Relaxed structures from a DFT study of these cases:
- an O vacancy with 2 N in place of 2 O beside it near the interface of amorphous HfO2 on amorphous In3GaZn2O8
- an O vacancy near the interface of amorphous HfO2 on amorphous In3GaZn2O8

They can include metastable forms and reference structures, such as a clean host or a free molecule. Learned potentials proposed many of the starting structures, and made any amorphous part.

A periodic cell (Ga10Hf40In30N2O157Zn20), relaxed in r2SCAN:
259
Lattice="11 0 0 0 11 0 0 0 26.6804" pbc="T T T"
O 4.349 5.735 0.309
In 1.724 9.26 0.268
O 5.077 -0.001 0.502
Ga 0.839 4.086 0.741
O 3.477 8.261 0.713
In 9.62 1.835 0.948
O 10.507 5.397 0.894
Zn 5.075 1.869 1.075
O 0.394 7.793 1.121
O 7.003 5.295 1.413
Zn 6.903 7.39 1.413
O 7.41 9.656 1.468
O 8.85 7.339 1.574
In 9.618 9.383 1.789
O 0.582 2.62 1.911
O 0.709 10.212 1.911
In 1.873 0.959 2.016
O 1.94 5.049 1.985
In 4.863 9.506 1.96
In 3.663 6.496 2.096
Zn 7.226 0.404 2.303
In 8.883 5.259 2.326
O 3.575 2.163 2.41
Ga 0.735 6.461 2.398
O 9.239 0.398 2.469
O 6.425 2.261 2.51
Zn 5.937 4.109 2.452
O 9.14 3.194 2.746
O 5.385 7.604 2.748
O 3.136 10.411 2.939
Zn 3.034 3.797 3.309
O 2.125 7.342 3.273
O 4.606 5.016 3.454
O 5.79 10.697 3.547
O 10.513 5.905 3.655
In 1.552 9.243 3.72
Zn 4.265 0.868 3.818
O 10.271 9.078 3.883
Zn 7.758 2.442 3.969
In 0.002 3.4 3.975
O 0.707 1.271 4.235
O 7.888 5.612 4.221
In 9.959 0.122 4.504
In 5.767 6.573 4.658
In 9.243 7.363 4.669
O 1.873 3.914 4.818
O 8.015 0.682 4.926
O 7.286 8.087 4.859
In 6.648 9.931 5.331
O 3.511 1.357 5.469
O 9.776 3.624 5.617
O 7.035 3.091 5.674
O 3.849 6.888 5.697
Ga 8.072 4.647 5.845
O 1.867 9.241 5.775
In 1.548 1.207 6.211
In 2.655 5.214 6.272
O 4.752 9.699 6.331
O 6.323 5.506 6.357
O 10.684 0.05 6.501
O 9.899 7.954 6.541
Ga 3.378 8.442 6.557
Ga 4.261 0.411 6.877
In 7.636 1.427 6.936
Zn 5.498 3.583 6.932
Zn 0.324 9.178 6.964
O 7.484 10.352 7.205
O 5.581 1.548 7.406
O 8.843 5.33 7.406
O 1 5.532 7.433
In 10.566 3.979 7.645
O 3.859 4.257 7.609
O 2.726 0.295 7.854
O 0.854 2.272 7.907
Ga 9.152 7.063 7.927
O 9.08 2.318 8.068
Zn 6.362 6.071 8.159
O 2.907 8.084 8.327
In 10.318 0.574 8.55
O 7.558 7.562 8.742
O 6.369 4.083 8.805
O 0.513 9.756 8.847
Zn 1.46 6.692 8.946
In 7.054 9.662 9.099
Zn 2.14 1.975 9.343
O 10.438 7.027 9.262
Zn 5.431 1.256 9.417
In 2.643 9.854 9.495
O 4.99 10.327 9.61
O 7.299 1.192 9.726
In 8.018 3.323 9.748
In 4.407 4.403 9.732
O 9.076 10.031 9.728
O 3.992 2.357 9.834
O 10.008 4.252 9.782
O 5.334 6.462 9.783
O 2.652 5.663 10.194
Ga 10.536 8.798 10.25
O 10.409 1.218 10.498
O 2.313 0.468 10.731
O 1.358 8.005 10.721
Ga 9.823 5.926 10.758
In 3.756 7.293 10.841
O 1.649 2.972 11.121
In 6.986 7.091 11.056
O 7.986 5.285 11.182
O 6.712 9.141 11.206
In 8.538 0.555 11.272
O 9.18 7.659 11.308
In 10.634 3.035 11.557
O 3.551 9.158 11.619
Ga 5.173 10.125 11.61
Zn 0.779 0.378 11.832
O 8.467 2.72 11.802
In 3.61 1.952 11.951
N 4.223 4.05 11.997
In 2.117 4.757 12.076
O 10.82 9.686 12.052
O 10.88 5.226 12.152
O 5.482 0.897 12.257
O 5.279 6.831 12.503
Zn 8.315 4.33 12.816
In 1.363 8.333 12.799
O 10.766 1.474 13.1
In 9.133 8.817 13.068
O 8.134 10.761 13.114
Ga 4.783 5.176 13.293
O 2.302 6.459 13.415
O 2.587 0.966 13.555
O 5.213 9.877 13.676
O 1.211 3.871 13.92
O 10.681 7.536 13.889
O 7.686 7.71 13.974
Zn 5.815 8.033 13.989
Hf 6.326 0.476 14.261
Zn 3.362 10.327 14.323
O 9.195 4.726 14.372
Hf 0.126 5.635 14.363
Zn 9.683 0.695 14.622
Hf 1.094 1.994 14.644
O 2.235 8.738 14.704
N 4.551 5.309 15.083
O 5.258 2.095 15.171
Zn 8.422 6.784 15.431
Hf 3.174 6.928 15.395
O 0.391 10.905 15.359
O 8.014 0.441 15.459
O 10.314 2.448 15.581
O 4.875 8.056 15.689
O 1.562 5.812 15.926
O 5.738 10.785 16.148
O 2.289 2.195 16.239
Hf 5.688 4.008 16.22
O 7.206 5.448 16.244
O 10.087 5.989 16.212
O 3.071 10.663 16.286
O 7.478 2.854 16.402
Hf 9.219 3.942 16.389
Hf 1.305 9.738 16.645
Hf 4.228 1.192 16.802
O 7.664 7.953 17.016
Hf 5.81 8.969 17.195
O 2.525 7.785 17.349
Hf 7.781 1 17.352
O 4.177 3.39 17.356
O 10.804 8.288 17.386
O 0.129 4.096 17.575
Hf 0.658 6.396 17.677
O 9.484 10.719 17.671
Hf 2.02 3.281 17.882
O 8.698 4.718 18.212
Hf 7.183 6.088 18.181
O 5.887 1.343 18.26
O 9.229 2.099 18.295
Hf 9.054 8.85 18.322
O 5.955 4.566 18.438
O 5.36 7.38 18.425
O 4.488 9.872 18.541
O 7.21 10.077 18.5
O 1.264 10.659 18.481
O 3.32 1.754 18.674
O 2.162 5.151 18.759
Hf 10.48 0.577 19.25
O 0.886 2.144 19.157
Hf 3.578 8.114 19.309
Hf 5.142 2.975 19.401
Hf 10.073 3.688 19.429
O 10.689 5.871 19.521
O 8.362 7.216 19.466
O 1.476 7.706 19.761
O 9.998 9.49 20.009
Hf 5.892 10.677 20.045
Hf 2.487 0.633 20.112
O 6.781 2.649 20.446
Hf 1.526 5.763 20.646
O 3.647 6.587 20.645
O 4.549 1.066 20.726
O 9.818 1.95 20.735
O 8.706 4.533 20.704
O 2.739 9.675 20.725
O 0.637 0.172 21.029
O 5.137 9.063 20.964
O 4.281 3.777 21.068
O 0.47 3.999 21.071
Hf 9.292 6.368 21.119
Hf 0.698 9.06 21.195
O 7.367 10.731 21.351
O 2.311 1.937 21.71
O 0.088 6.988 21.899
Hf 7.507 3.537 22.006
Hf 0.318 2.149 22.089
O 8.037 7.638 22.081
Hf 4.377 5.537 22.242
O 6.398 5.251 22.307
O 2.256 5.655 22.543
Hf 4.154 2.164 22.633
Hf 3.905 9.149 22.59
Hf 8.207 9.56 22.638
O 1.956 8.577 22.828
O 10.216 9.408 22.8
O 4.179 0.053 23.104
O 8.817 5.35 23.077
O 6.2 2.382 23.225
O 8.915 2.617 23.282
O 4.802 7.386 23.282
O 4.035 4.05 23.6
O 0.612 0.675 23.735
O 0.45 3.254 23.822
Hf 7.249 6.621 23.787
Hf 1.337 6.883 23.828
O 7.265 8.681 24.239
O 8.615 10.937 24.239
Hf 9.734 4.199 24.534
O 3.225 1.856 24.553
Hf 7.527 1.718 24.67
Hf 10.502 10.254 24.691
O 6.129 0.208 24.906
O 10.913 5.916 24.892
O 3.748 9.21 24.852
O 5.747 5.78 24.962
O 2.799 6.306 25.043
O 0.58 8.507 25.243
Hf 4.125 0.133 25.256
Hf 1.18 1.891 25.279
O 8.049 3.523 25.487
O 8.382 6.311 25.48
Hf 3.866 4.302 25.58
Hf 4.481 7.385 25.585
Hf 7.273 9.905 26.07
O 10.845 0.564 26.209
O 10.601 3.122 26.196
O 9.279 9.16 26.212
O 5.3 3.137 26.336
O 2.174 3.517 26.281
Zn 6.757 4.7 26.286
Hf 10.019 7.12 26.346
O 2.39 0.321 26.508
O 6.052 8.279 26.535
O 7.93 0.969 26.625

A periodic cell (Ga10Hf40In30N2O157Zn20, charge +4, net moment 2 μB), relaxed in r2SCAN:
259
Lattice="11 0 0 0 11 0 0 0 26.6804" pbc="T T T"
O 7.886 0.967 0.006
O 4.319 5.732 0.35
In 1.71 9.264 0.28
O 5.053 0.011 0.535
Ga 0.826 4.092 0.758
O 3.451 8.258 0.757
O 10.512 5.41 0.921
In 9.613 1.839 0.955
Zn 5.025 1.892 1.052
O 0.392 7.798 1.152
O 6.96 5.31 1.445
Zn 6.902 7.41 1.435
O 7.419 9.63 1.486
O 8.851 7.344 1.628
In 9.617 9.402 1.804
O 0.555 2.631 1.926
O 0.707 10.213 1.945
In 1.857 0.964 2.012
In 4.84 9.502 1.97
O 1.918 5.026 2.053
In 3.644 6.496 2.129
Zn 7.2 0.427 2.177
In 8.859 5.261 2.303
O 3.535 2.188 2.391
Ga 0.722 6.461 2.417
O 9.222 0.414 2.485
O 6.341 2.253 2.533
Zn 5.885 4.112 2.459
O 9.103 3.204 2.753
O 5.376 7.61 2.789
O 3.139 10.434 2.977
Zn 2.991 3.788 3.326
O 2.111 7.314 3.345
O 4.565 5.008 3.51
O 5.813 10.697 3.535
Zn 4.325 0.924 3.742
O 10.522 5.858 3.681
In 1.576 9.241 3.732
Zn 7.735 2.362 3.907
In 10.957 3.457 3.931
O 10.292 9.098 3.916
O 0.693 1.331 4.226
O 7.904 5.647 4.209
In 9.992 0.148 4.502
In 5.796 6.569 4.625
In 9.26 7.376 4.639
O 1.852 3.79 4.927
O 8.053 0.677 4.952
O 7.302 8.058 5.012
In 6.669 9.943 5.285
O 3.591 1.453 5.409
O 7.065 3.068 5.614
O 9.803 3.683 5.648
Ga 8.096 4.633 5.78
O 3.897 6.862 5.784
O 1.921 9.198 5.812
In 1.604 1.533 6.117
In 2.65 5.234 6.211
O 6.287 5.415 6.281
O 4.77 9.721 6.405
O 10.789 0.141 6.524
O 9.997 7.974 6.515
Ga 3.428 8.439 6.552
Zn 5.473 3.559 6.722
Ga 4.27 0.466 6.795
In 7.646 1.463 6.92
Zn 0.348 9.278 6.913
O 7.466 10.396 7.175
O 5.572 1.589 7.429
O 8.797 5.418 7.385
O 3.803 4.132 7.536
O 1.069 5.548 7.494
In 10.539 4.049 7.641
O 2.741 0.51 7.814
O 0.874 2.4 7.924
Ga 9.174 7.152 7.869
Zn 6.605 6.068 8.004
O 9.09 2.342 8.081
O 2.938 8.084 8.419
In 10.398 0.663 8.512
O 6.506 4.062 8.67
O 7.599 7.65 8.718
Zn 1.295 6.906 8.783
O 0.572 9.649 8.912
In 6.979 9.776 9.029
Zn 2.211 2.155 9.295
O 10.397 7.117 9.307
In 2.683 10.057 9.343
Zn 5.397 1.303 9.403
In 4.618 4.41 9.436
O 5.39 6.464 9.521
O 9.031 10.118 9.635
O 4.849 10.399 9.615
O 7.254 1.184 9.732
In 8.069 3.315 9.751
O 10.063 4.288 9.777
O 4.075 2.506 10.031
Ga 10.281 8.87 10.154
In 3.789 7.321 10.384
O 10.421 1.186 10.491
O 2.245 0.573 10.675
Ga 9.742 5.902 10.776
O 1.738 6.851 10.82
In 7.037 7.173 10.9
O 7.938 5.29 11.134
O 6.653 9.238 11.071
O 1.726 3.118 11.152
In 8.487 0.556 11.263
O 3.837 5.138 11.266
O 9.125 7.686 11.327
O 3.348 9.069 11.42
In 10.64 2.994 11.583
Ga 5.063 10.072 11.589
Zn 0.706 0.289 11.786
O 8.524 2.701 11.765
O 0.069 9.437 11.826
In 3.463 1.814 11.922
In 1.847 4.988 11.992
O 10.715 5.168 12.21
O 5.367 0.861 12.266
O 5.496 7.119 12.374
In 1.618 8.186 12.574
Zn 8.029 4.249 12.861
Ga 4.499 5.732 12.898
O 10.844 1.449 13.083
In 9.336 8.717 13.149
O 8.35 10.647 13.098
N 6.211 3.716 13.462
O 2.856 6.391 13.496
O 2.571 1.013 13.588
O 5.09 9.799 13.583
O 10.946 7.405 13.736
O 1.192 3.933 13.904
N 5.138 4.268 13.86
Zn 5.964 8.111 14.018
O 7.82 7.787 14.143
Hf 6.233 0.387 14.28
O 9.03 4.7 14.43
Hf 10.951 5.53 14.418
Zn 3.312 10.417 14.387
O 2.179 8.835 14.508
Zn 9.619 0.685 14.554
Hf 1.088 2.009 14.706
O 5.135 1.819 15.215
O 7.922 0.456 15.437
O 0.324 10.989 15.361
O 10.297 2.468 15.533
Hf 2.929 7.315 15.502
Zn 8.193 6.636 15.586
O 4.877 7.742 15.632
Hf 5.766 3.739 15.921
O 1.503 5.908 15.87
O 5.596 10.556 16.046
O 9.982 5.954 16.242
O 2.349 2.322 16.26
O 6.739 5.438 16.34
O 2.9 10.66 16.306
O 7.444 2.802 16.394
Hf 9.214 3.881 16.442
Hf 1.071 9.851 16.808
Hf 4.186 1.041 16.939
O 7.572 7.879 17.084
Hf 5.763 8.874 17.212
O 2.307 8.023 17.283
Hf 7.788 0.931 17.378
O 4.496 3.466 17.353
O 10.671 8.286 17.399
O 0.079 4.105 17.57
Hf 0.558 6.409 17.691
O 9.475 10.694 17.701
Hf 1.974 3.33 17.94
O 9.201 2.119 18.246
O 8.555 4.697 18.177
O 5.898 1.281 18.259
Hf 7.008 6.021 18.361
O 5.176 7.4 18.431
Hf 8.947 8.811 18.405
O 4.444 9.975 18.472
O 7.157 10.034 18.462
O 1.183 10.752 18.551
O 3.3 1.858 18.693
O 2.105 5.219 18.714
O 0.834 2.196 19.184
Hf 10.398 0.607 19.331
O 5.898 4.803 19.314
Hf 5.175 2.993 19.491
Hf 10.005 3.726 19.465
O 10.611 5.901 19.496
O 8.248 7.198 19.528
Hf 3.551 8.225 19.466
O 1.449 7.765 19.768
O 9.943 9.507 20.038
Hf 5.841 10.735 20.044
Hf 2.422 0.738 20.184
O 6.776 2.424 20.501
O 4.465 1.062 20.745
O 9.736 2.013 20.739
O 8.618 4.541 20.695
Hf 1.481 5.823 20.672
O 3.578 6.608 20.669
O 2.644 9.774 20.773
O 4.994 9.074 20.887
O 0.546 0.231 21.07
O 4.235 3.705 21.148
O 0.398 4.053 21.069
Hf 9.239 6.362 21.185
Hf 0.639 9.1 21.246
O 7.299 10.632 21.347
O 2.234 1.979 21.779
O 0.061 7.009 21.884
Hf 7.471 3.476 22.004
Hf 0.234 2.195 22.15
O 7.993 7.634 22.122
Hf 4.37 5.52 22.236
O 6.382 5.198 22.393
O 2.225 5.657 22.549
Hf 3.856 9.155 22.647
Hf 4.116 2.179 22.695
Hf 8.165 9.549 22.695
O 1.923 8.584 22.848
O 10.178 9.411 22.83
O 4.154 0.056 23.137
O 8.829 5.367 23.081
O 6.168 2.368 23.258
O 8.888 2.626 23.295
O 4.771 7.387 23.274
O 4.009 4.077 23.632
O 0.553 0.706 23.756
Hf 7.233 6.591 23.826
O 0.422 3.292 23.852
Hf 1.331 6.876 23.862
O 7.236 8.655 24.289
O 8.58 10.938 24.282
O 3.198 1.865 24.593
Hf 9.698 4.229 24.577
Hf 7.487 1.721 24.713
Hf 10.476 10.263 24.726
O 6.105 0.2 24.94
O 10.906 5.926 24.921
O 3.719 9.207 24.877
O 5.728 5.807 25.013
O 2.781 6.309 25.073
Hf 4.102 0.134 25.287
Hf 1.153 1.907 25.3
O 0.563 8.514 25.265
O 8.027 3.517 25.521
O 8.392 6.263 25.509
Hf 3.842 4.312 25.609
Hf 4.461 7.385 25.62
Hf 7.254 9.888 26.089
O 10.827 0.568 26.241
O 10.58 3.133 26.216
O 9.266 9.154 26.233
O 5.297 3.142 26.325
O 2.155 3.52 26.309
Zn 6.736 4.7 26.317
Hf 10.02 7.131 26.368
O 2.367 0.322 26.531
O 6.01 8.296 26.587

A periodic cell (Ga10Hf40In30N2O157Zn20), relaxed in r2SCAN:
259
Lattice="11 0 0 0 11 0 0 0 26.6804" pbc="T T T"
O 4.338 5.729 0.321
In 1.716 9.249 0.268
O 5.055 10.997 0.514
Ga 0.838 4.072 0.74
O 3.466 8.252 0.721
In 9.618 1.826 0.946
O 10.507 5.384 0.902
Zn 5.05 1.868 1.07
O 0.396 7.776 1.123
O 6.987 5.292 1.423
Zn 6.899 7.386 1.424
O 7.416 9.638 1.474
O 8.848 7.328 1.586
In 9.617 9.375 1.792
O 0.57 2.609 1.91
O 0.704 10.194 1.918
In 1.859 0.945 2.022
O 1.932 5.031 1.996
In 4.846 9.495 1.959
In 3.65 6.488 2.101
Zn 7.216 0.403 2.265
In 8.872 5.25 2.32
O 3.555 2.157 2.407
Ga 0.726 6.445 2.402
O 9.234 0.392 2.469
O 6.402 2.255 2.506
Zn 5.918 4.105 2.458
O 9.125 3.186 2.741
O 5.372 7.597 2.758
O 3.124 10.4 2.955
Zn 3.016 3.784 3.319
O 2.114 7.322 3.288
O 4.585 5.007 3.465
O 5.786 10.692 3.533
O 10.506 5.884 3.66
In 1.549 9.225 3.739
Zn 4.266 0.868 3.805
O 10.268 9.069 3.89
Zn 7.742 2.418 3.953
In 10.978 3.403 3.967
O 0.692 1.272 4.229
O 7.88 5.612 4.214
In 9.951 0.116 4.504
In 5.748 6.568 4.657
In 9.23 7.355 4.663
O 1.852 3.88 4.836
O 8.008 0.672 4.922
O 7.27 8.075 4.877
In 6.634 9.928 5.316
O 3.502 1.366 5.448
O 9.758 3.617 5.619
O 7.019 3.076 5.654
O 3.841 6.878 5.732
Ga 8.053 4.632 5.826
O 1.854 9.186 5.8
In 1.533 1.274 6.196
In 2.625 5.211 6.268
O 6.295 5.472 6.334
O 4.735 9.694 6.332
O 10.684 0.067 6.502
O 9.876 7.965 6.535
Ga 3.374 8.431 6.59
Ga 4.239 0.412 6.854
In 7.625 1.426 6.925
Zn 5.471 3.566 6.906
Zn 0.297 9.193 6.961
O 7.473 10.351 7.189
O 5.566 1.54 7.387
O 8.805 5.336 7.391
O 0.96 5.545 7.412
In 10.525 3.989 7.648
O 3.823 4.226 7.587
O 2.693 0.321 7.816
O 0.825 2.296 7.91
Ga 9.113 7.073 7.908
O 9.058 2.315 8.073
Zn 6.363 6.041 8.129
O 2.924 8.094 8.392
In 10.306 0.58 8.554
O 7.52 7.564 8.72
O 6.348 4.058 8.786
Zn 1.372 6.679 8.945
O 0.498 9.758 8.852
In 7.022 9.671 9.071
O 10.376 7.024 9.258
Zn 5.406 1.263 9.395
Zn 2.09 2.033 9.359
In 2.613 9.938 9.463
O 4.933 10.339 9.567
O 7.271 1.18 9.712
In 4.374 4.399 9.699
O 5.309 6.437 9.725
O 9.056 10.024 9.71
O 3.958 2.351 9.812
In 7.988 3.312 9.756
O 9.974 4.252 9.787
O 2.608 5.664 10.146
Ga 10.502 8.795 10.259
O 10.378 1.214 10.515
In 3.697 7.367 10.614
O 2.263 0.509 10.739
O 1.273 7.957 10.723
Ga 9.773 5.924 10.761
In 6.945 7.094 11.012
O 1.609 3.009 11.113
O 6.65 9.14 11.141
O 7.937 5.279 11.178
In 8.505 0.532 11.254
O 9.133 7.659 11.315
In 10.602 3.031 11.584
O 3.486 9.164 11.561
Ga 5.119 10.116 11.569
O 8.436 2.708 11.816
Zn 0.742 0.378 11.855
In 3.601 1.974 11.933
N 4.187 4.07 11.934
In 2.071 4.803 12.046
O 10.788 9.685 12.071
O 5.456 0.877 12.215
O 10.804 5.22 12.174
O 5.242 6.902 12.418
Zn 8.293 4.339 12.817
In 1.354 8.337 12.784
O 10.796 1.504 13.147
In 9.108 8.777 13.102
O 8.059 10.686 13.051
Ga 4.725 5.272 13.162
O 2.245 6.473 13.415
O 2.608 1.004 13.555
O 5.186 9.861 13.653
O 1.2 3.902 13.908
O 10.674 7.537 13.906
O 7.656 7.655 14.003
Zn 5.791 8.016 13.966
Hf 6.359 0.417 14.193
Zn 3.365 10.366 14.327
O 9.107 4.721 14.416
Hf 0.076 5.636 14.384
Zn 9.765 0.746 14.695
Hf 1.179 2.041 14.672
O 2.237 8.776 14.689
O 5.261 2.042 15.036
N 4.494 5.344 14.957
O 8.069 0.409 15.4
Hf 3.14 6.947 15.366
O 0.472 10.975 15.393
Zn 8.307 6.717 15.51
O 10.405 2.489 15.627
O 4.851 8.067 15.672
Hf 5.698 3.948 15.867
O 1.528 5.836 15.933
O 5.808 10.811 16.148
O 2.477 2.418 16.205
O 10.039 5.966 16.243
O 7.486 2.81 16.331
O 3.101 10.756 16.287
Hf 9.216 3.909 16.433
O 7.036 5.403 16.369
Hf 1.355 9.741 16.65
Hf 4.322 1.231 16.813
O 7.641 7.95 17.016
Hf 5.805 8.958 17.182
Hf 7.785 0.956 17.307
O 2.506 7.83 17.322
O 4.626 3.481 17.388
O 10.801 8.304 17.364
O 0.12 4.108 17.614
O 9.483 10.702 17.648
Hf 0.645 6.434 17.69
Hf 1.994 3.333 17.904
O 8.634 4.662 18.238
O 5.93 1.312 18.287
O 9.232 2.089 18.254
Hf 7.087 6.042 18.327
Hf 9.036 8.829 18.309
O 5.311 7.396 18.402
O 4.488 9.905 18.521
O 7.22 10.054 18.497
O 1.291 10.667 18.464
O 3.364 1.882 18.64
O 2.187 5.172 18.749
O 0.899 2.129 19.121
Hf 10.483 0.562 19.226
O 5.997 4.82 19.324
Hf 3.582 8.142 19.33
Hf 10.047 3.675 19.442
Hf 5.243 3.006 19.466
O 10.675 5.868 19.52
O 8.349 7.204 19.476
O 1.465 7.709 19.737
O 10.009 9.491 19.981
Hf 5.906 10.703 20.028
Hf 2.506 0.665 20.06
O 6.832 2.445 20.512
O 4.522 1.047 20.71
O 9.83 1.932 20.712
O 8.719 4.501 20.749
Hf 1.521 5.773 20.653
O 3.621 6.597 20.656
O 2.723 9.695 20.712
O 5.106 9.056 20.916
O 0.648 0.176 20.997
O 0.492 3.983 21.044
O 4.279 3.698 21.137
Hf 9.287 6.353 21.137
Hf 0.7 9.073 21.182
O 7.349 10.672 21.369
O 2.305 1.915 21.698
O 0.09 6.978 21.893
Hf 7.489 3.489 22.008
Hf 0.328 2.133 22.077
O 8.023 7.617 22.09
Hf 4.391 5.504 22.214
O 6.404 5.207 22.38
O 2.259 5.639 22.543
Hf 4.145 2.146 22.647
Hf 3.908 9.132 22.572
Hf 8.2 9.534 22.659
O 1.959 8.564 22.811
O 10.214 9.404 22.788
O 4.191 0.029 23.106
O 8.846 5.365 23.093
O 6.182 2.358 23.257
O 8.889 2.608 23.285
O 4.798 7.367 23.273
O 4.029 4.051 23.616
O 0.608 0.661 23.726
O 0.436 3.237 23.811
Hf 7.254 6.59 23.803
Hf 1.344 6.873 23.827
O 7.266 8.651 24.262
O 8.609 10.92 24.255
Hf 9.729 4.191 24.538
O 3.21 1.831 24.552
Hf 7.514 1.703 24.686
Hf 10.502 10.242 24.687
O 6.125 0.182 24.924
O 10.923 5.904 24.898
O 3.738 9.193 24.852
O 5.75 5.785 24.993
O 2.796 6.301 25.052
O 0.581 8.498 25.238
Hf 4.118 0.11 25.257
Hf 1.175 1.88 25.274
O 8.052 3.503 25.504
O 8.389 6.275 25.501
Hf 3.862 4.303 25.587
Hf 4.479 7.376 25.586
Hf 7.277 9.882 26.076
O 10.837 0.555 26.203
O 10.603 3.112 26.195
O 9.285 9.141 26.215
O 5.298 3.13 26.334
O 2.171 3.503 26.279
Zn 6.758 4.684 26.298
Hf 10.025 7.105 26.348
O 2.379 0.306 26.509
O 7.919 0.953 26.647
O 6.035 8.281 26.557
